Relaxed structures: Fm-3m Ag(100) on C2/m Lu2Si2O7(110)

12 cells of Ag(100) on 4 of Lu2Si2O7(110), with [01-2] along [001]; the film is strained by +4.0% and −1.4% in the plane and −1.7% along its normal. The learned potential PET-MAD placed the film on the substrate, for up to three pairs of terminations. DFT then relaxed up to 6 Å on each side of the interface, with the rest of the substrate held and the rest of the film rigid, and the same atoms of each slab alone.

The interface (Ag72Lu32O112Si32), relaxed in r2SCAN+rVV10:
248
Lattice="-9.3987 0 0 -3.2907 -10.9192 0 0 0 46.08" pbc="T T F"
O -8.382 -8.24 6.928
O -3.683 -8.24 6.928
O -9.086 -2.78 6.928
O -4.387 -2.78 6.928
O -9.932 -10.554 7.183
O -5.233 -10.554 7.183
O -10.637 -5.094 7.183
O -5.937 -5.094 7.183
Lu -6.888 -6.922 7.584
Lu -2.188 -6.922 7.584
Lu -7.592 -1.463 7.584
Lu -2.893 -1.463 7.584
Si -9.225 -9.268 7.842
Si -4.526 -9.268 7.842
Si -9.929 -3.809 7.842
Si -5.23 -3.809 7.842
O -10.343 -8.287 8.603
O -5.644 -8.287 8.603
O -6.348 -2.828 8.603
O -1.648 -2.828 8.603
O -8.268 -9.795 9.092
O -3.568 -9.795 9.092
O -8.972 -4.335 9.092
O -4.272 -4.335 9.092
O -7.577 -6.572 9.534
O -2.878 -6.572 9.534
O -8.282 -1.112 9.534
O -3.582 -1.112 9.534
Si -12.449 -10.835 10.226
Si -7.75 -10.835 10.226
Si -8.454 -5.375 10.226
Si -3.755 -5.375 10.226
Lu -10.831 -7.928 10.693
Lu -6.132 -7.928 10.693
Lu -6.837 -2.468 10.693
Lu -2.137 -2.468 10.693
O -9.697 -6.052 11.019
O -4.997 -6.052 11.019
O -5.702 -0.593 11.019
O -1.002 -0.593 11.019
O -11.541 -9.92 11.222
O -6.842 -9.92 11.222
O -7.546 -4.461 11.222
O -2.847 -4.461 11.222
O -9.408 -8.656 12.303
O -4.709 -8.656 12.303
O -7.274 -6.996 12.322
O -2.574 -6.996 12.322
O -10.113 -3.196 12.303
O -5.413 -3.196 12.303
O -7.978 -1.536 12.322
O -3.279 -1.536 12.322
Lu -10.103 -10.664 12.74
Lu -5.404 -10.664 12.74
Lu -10.807 -5.204 12.74
Lu -6.108 -5.204 12.74
Si -8.481 -7.646 13.188
Si -3.782 -7.646 13.188
Si -9.185 -2.186 13.188
Si -4.486 -2.186 13.188
O -9.408 -6.513 13.91
O -4.709 -6.513 13.91
O -5.413 -1.054 13.91
O -0.714 -1.054 13.91
O -7.753 -8.517 14.35
O -3.054 -8.517 14.35
O -8.458 -3.057 14.35
O -3.758 -3.057 14.35
O -10.798 -10.521 14.79
O -6.098 -10.521 14.79
O -6.803 -5.061 14.79
O -2.103 -5.061 14.79
Si -11.725 -9.388 15.512
Si -7.026 -9.388 15.512
Si -7.73 -3.929 15.512
Si -3.031 -3.929 15.512
Lu -10.103 -6.37 15.961
Lu -5.404 -6.37 15.961
Lu -6.108 -0.91 15.961
Lu -1.409 -0.91 15.961
O -8.233 -10.038 16.378
O -3.534 -10.038 16.378
O -10.798 -8.378 16.397
O -6.098 -8.378 16.397
O -8.938 -4.578 16.378
O -4.238 -4.578 16.378
O -6.803 -2.919 16.397
O -2.103 -2.919 16.397
O -8.704 -7.127 17.545
O -4.005 -7.127 17.545
O -9.408 -1.667 17.545
O -4.709 -1.667 17.545
O -6.569 -5.467 17.564
O -1.87 -5.467 17.564
O -7.274 -0.008 17.564
O -2.574 -0.008 17.564
Lu -9.399 -9.135 17.981
Lu -4.699 -9.135 17.981
Lu -10.103 -3.676 17.981
Lu -5.404 -3.676 17.981
Si -7.777 -6.117 18.43
Si -3.078 -6.117 18.43
Si -8.481 -0.657 18.43
Si -3.782 -0.657 18.43
O -8 -10.444 19.152
O -3.3 -10.444 19.152
O -8.704 -4.984 19.152
O -4.005 -4.984 19.152
O -7.049 -6.988 19.592
O -2.35 -6.988 19.592
O -7.753 -1.529 19.592
O -3.054 -1.529 19.592
O -10.093 -8.992 20.031
O -5.394 -8.992 20.031
O -6.098 -3.532 20.031
O -1.399 -3.532 20.031
Si -11.021 -7.86 20.753
Si -6.321 -7.86 20.753
Si -7.026 -2.4 20.753
Si -2.326 -2.4 20.753
Lu -8.694 -10.301 21.202
Lu -3.995 -10.301 21.202
Lu -9.399 -4.841 21.202
Lu -4.699 -4.841 21.202
O -7.529 -8.509 21.619
O -2.829 -8.509 21.619
O -10.093 -6.85 21.638
O -5.394 -6.85 21.638
O -8.233 -3.05 21.619
O -3.534 -3.05 21.619
O -6.098 -1.39 21.638
O -1.399 -1.39 21.638
O -7.994 -5.584 22.696
O -3.291 -5.581 22.673
O -8.695 -0.125 22.657
O -3.995 -0.12 22.72
O -9.812 -9.432 22.891
O -5.109 -9.433 22.893
O -10.509 -3.969 22.884
O -5.822 -3.973 22.893
Lu -8.656 -7.59 23.221
Lu -3.951 -7.589 23.204
Lu -9.348 -2.127 23.217
Lu -4.666 -2.132 23.203
Si -11.064 -10.137 23.647
Si -6.359 -10.105 23.686
Si -7.074 -4.657 23.673
Si -2.359 -4.666 23.65
O -11.944 -8.991 24.416
O -7.228 -8.927 24.416
O -7.952 -3.502 24.426
O -3.228 -3.5 24.4
O -1.813 -5.793 24.695
O -6.521 -5.747 24.75
O -7.232 -0.372 24.664
O -2.51 -0.239 24.799
O -4.462 -7.266 25.285
O -9.134 -7.249 25.317
O -9.857 -1.798 25.302
O -5.135 -1.796 25.289
Si -6.283 -0.797 25.933
Si -10.289 -6.266 25.968
Si -5.559 -6.242 25.976
Si -1.562 -0.799 26.013
Lu -7.912 -8.585 26.405
Lu -3.251 -8.604 26.373
Lu -8.646 -3.138 26.409
Lu -3.914 -3.129 26.363
O -8.933 -10.397 26.575
O -4.847 -4.97 26.646
O -4.137 -10.472 26.736
O -9.656 -4.967 26.669
O -11.182 -7.217 26.917
O -7.147 -1.732 26.928
O -6.423 -7.174 26.976
O -2.43 -1.769 26.969
Ag -3.234 -10.71 29.119
Ag -5.184 -7.178 29.141
Ag -8.112 -6.207 29.124
Ag -1.58 -5.229 29.125
Ag -6.141 -9.839 29.193
Ag -11.752 -8.004 29.24
Ag -4.454 -4.389 29.179
Ag -7.3 -3.489 29.242
Ag -10.106 -2.541 29.204
Ag -3.631 -1.652 29.185
Ag -6.474 -0.733 29.151
Ag -8.93 -8.925 29.264
Ag -4.234 -8.926 31.134
Ag -3.411 -6.188 31.136
Ag -9.134 -4.383 31.147
Ag -2.589 -3.477 31.136
Ag -5.439 -2.561 31.145
Ag -7.922 -10.773 31.167
Ag -10.793 -9.851 31.156
Ag -7.082 -8.007 31.162
Ag -9.932 -7.08 31.17
Ag -6.271 -5.311 31.152
Ag -8.322 -1.617 31.152
Ag -1.767 -0.727 31.162
Ag -12.621 -10.736 33.184
Ag -6.075 -9.828 33.165
Ag -8.945 -8.931 33.169
Ag -11.784 -8.014 33.166
Ag -5.239 -7.113 33.165
Ag -8.102 -6.193 33.184
Ag -10.981 -5.277 33.163
Ag -4.439 -4.377 33.174
Ag -7.282 -3.461 33.155
Ag -10.15 -2.564 33.166
Ag -3.599 -1.657 33.175
Ag -6.471 -0.742 33.165
Ag -7.916 -10.746 35.186
Ag -10.774 -9.836 35.186
Ag -4.234 -8.926 35.186
Ag -7.093 -8.016 35.186
Ag -9.952 -7.106 35.186
Ag -3.412 -6.196 35.186
Ag -6.271 -5.286 35.186
Ag -9.129 -4.376 35.186
Ag -2.589 -3.466 35.186
Ag -5.448 -2.556 35.186
Ag -8.306 -1.646 35.186
Ag -1.766 -0.736 35.186
Ag -12.617 -10.749 37.198
Ag -6.077 -9.839 37.198
Ag -8.936 -8.929 37.198
Ag -11.795 -8.019 37.198
Ag -5.255 -7.109 37.198
Ag -8.113 -6.199 37.198
Ag -10.972 -5.289 37.198
Ag -4.432 -4.379 37.198
Ag -7.291 -3.469 37.198
Ag -10.149 -2.559 37.198
Ag -3.609 -1.65 37.198
Ag -6.468 -0.74 37.198
Ag -7.919 -10.747 39.163
Ag -10.778 -9.837 39.163
Ag -4.238 -8.927 39.163
Ag -7.097 -8.017 39.163
Ag -9.955 -7.107 39.163
Ag -3.415 -6.197 39.163
Ag -6.274 -5.287 39.163
Ag -9.133 -4.377 39.163
Ag -2.593 -3.467 39.163
Ag -5.451 -2.558 39.163
Ag -8.31 -1.648 39.163
Ag -1.77 -0.738 39.163

The strained slab of Fm-3m Ag(100) alone (Ag72), relaxed in r2SCAN+rVV10:
72
Lattice="-9.3987 0 0 -3.2907 -10.9192 0 0 0 23.04" pbc="T T F"
Ag -12.611 -10.735 6.542
Ag -6.071 -9.825 6.542
Ag -8.93 -8.915 6.542
Ag -11.789 -8.006 6.542
Ag -5.248 -7.096 6.542
Ag -8.107 -6.186 6.542
Ag -10.966 -5.276 6.542
Ag -4.426 -4.366 6.542
Ag -7.285 -3.456 6.542
Ag -10.143 -2.546 6.542
Ag -3.603 -1.636 6.542
Ag -6.462 -0.726 6.542
Ag -7.911 -10.737 8.508
Ag -10.769 -9.827 8.508
Ag -4.229 -8.917 8.508
Ag -7.088 -8.007 8.508
Ag -9.947 -7.097 8.508
Ag -3.407 -6.187 8.508
Ag -6.265 -5.277 8.508
Ag -9.124 -4.367 8.508
Ag -2.584 -3.457 8.508
Ag -5.443 -2.547 8.508
Ag -8.301 -1.637 8.508
Ag -1.761 -0.728 8.508
Ag -12.609 -10.737 10.519
Ag -6.069 -9.827 10.519
Ag -8.928 -8.917 10.519
Ag -11.787 -8.007 10.519
Ag -5.247 -7.097 10.519
Ag -8.105 -6.187 10.519
Ag -10.964 -5.277 10.519
Ag -4.424 -4.367 10.519
Ag -7.283 -3.457 10.519
Ag -10.141 -2.547 10.519
Ag -3.601 -1.637 10.519
Ag -6.46 -0.727 10.519
Ag -7.909 -10.736 12.521
Ag -10.768 -9.826 12.521
Ag -4.228 -8.917 12.521
Ag -7.086 -8.007 12.521
Ag -9.945 -7.097 12.521
Ag -3.405 -6.187 12.521
Ag -6.264 -5.277 12.521
Ag -9.122 -4.367 12.521
Ag -2.582 -3.457 12.521
Ag -5.441 -2.547 12.521
Ag -8.3 -1.637 12.521
Ag -1.76 -0.727 12.521
Ag -12.611 -10.74 14.533
Ag -6.071 -9.83 14.533
Ag -8.929 -8.92 14.533
Ag -11.788 -8.01 14.533
Ag -5.248 -7.1 14.533
Ag -8.107 -6.19 14.533
Ag -10.965 -5.28 14.533
Ag -4.425 -4.37 14.533
Ag -7.284 -3.46 14.533
Ag -10.143 -2.55 14.533
Ag -3.603 -1.64 14.533
Ag -6.461 -0.73 14.533
Ag -7.912 -10.738 16.498
Ag -10.771 -9.828 16.498
Ag -4.231 -8.918 16.498
Ag -7.09 -8.008 16.498
Ag -9.948 -7.098 16.498
Ag -3.409 -6.188 16.498
Ag -6.267 -5.278 16.498
Ag -9.126 -4.368 16.498
Ag -2.586 -3.458 16.498
Ag -5.445 -2.548 16.498
Ag -8.303 -1.638 16.498
Ag -1.763 -0.729 16.498
